Relaxed structures: P63/mmc Pm(0001) on Fm-3m Cu(111)

4 cells of Pm(0001) on 9 of Cu(111), with [2-1-10] along [10-1]; the film is strained by +3.4% and +3.4% in the plane and −3.3% along its normal. The learned potential PET-MAD placed the film on the substrate, for up to three pairs of terminations. DFT then relaxed up to 6 Å on each side of the interface, with the rest of the substrate held and the rest of the film rigid, and the same atoms of each slab alone.

The strained slab of P63/mmc Pm(0001) alone (Pm16), relaxed in r2SCAN+rVV10:
16
Lattice="7.5718 0 0 -3.7859 6.5574 0 0 0 21.6" pbc="T T F"
Pm 2.001 0.334 6.543
Pm 5.785 0.325 6.541
Pm 0.117 3.675 6.532
Pm 3.887 3.674 6.529
Pm 2.019 2.54 9.284
Pm 5.801 2.541 9.274
Pm 0.125 5.816 9.34
Pm 3.91 5.814 9.341
Pm 2.007 0.353 12.291
Pm 5.793 0.353 12.291
Pm 0.114 3.632 12.291
Pm 3.9 3.632 12.291
Pm 2 2.547 15.048
Pm 5.786 2.547 15.048
Pm 0.107 5.826 15.048
Pm 3.893 5.826 15.048
